Relaxed crystal structures

Er2TeSe (R3m), relaxed in r2SCAN+rVV10:
{"group": "R3m", "cell": {"a": 4.023, "c": 21.478}, "sites": [["Er", "3a", 0, 0, 0], ["Er", "3a", 0, 0, 0.1876], ["Te", "3a", 0, 0, 0.4261], ["Se", "3a", 0, 0, 0.5963]]}

Er2TeSe (R-3m), relaxed in r2SCAN+rVV10:
{"group": "R-3m", "cell": {"a": 4.126, "c": 20.481}, "sites": [["Er", "6c", 0, 0, 0.2374], ["Te", "3a", 0, 0, 0], ["Se", "3b", 0, 0, 0.5]]}

In3Te2Se2 (C2/m), relaxed in PBEsol:
{"group": "C2/m", "cell": {"a": 13.374, "b": 4.085, "c": 7.072, "beta": 97.6}, "sites": [["In", "2a", 0, 0, 0], ["In", "4i", 0.2628, 0, 0.7584], ["Te", "4i", 0.1159, 0, 0.3894], ["Se", "4i", 0.3698, 0, 0.1168]]}

Ni3TeSe (P21/m), relaxed in r2SCAN+rVV10:
{"group": "P2_1/m", "cell": {"a": 5.887, "b": 3.641, "c": 7.313, "beta": 90.55}, "sites": [["Ni", "2e", 0.0142, 0.25, 0.379], ["Ni", "2e", 0.3138, 0.25, 0.6344], ["Ni", "2e", 0.9845, 0.25, 0.8667], ["Te", "2e", 0.7072, 0.25, 0.1195], ["Se", "2e", 0.72, 0.25, 0.6163]]}

Ni3TeSe (R3), relaxed in r2SCAN+rVV10:
{"group": "R3", "cell": {"a": 6.141, "c": 7.307}, "sites": [["Ni", "9b", 0.2511, 0.0154, 0.5], ["Se", "3a", 0, 0, 0.2503], ["Te", "3a", 0, 0, 0.7779]]}

SbTe2Se6 (P-31m), relaxed in r2SCAN+rVV10:
{"group": "P-31m", "cell": {"a": 6.754, "c": 6.163}, "sites": [["Sb", "1a", 0, 0, 0], ["Te", "2c", "1/3", "2/3", 0], ["Se", "6k", 0.3312, 0, 0.2722]]}
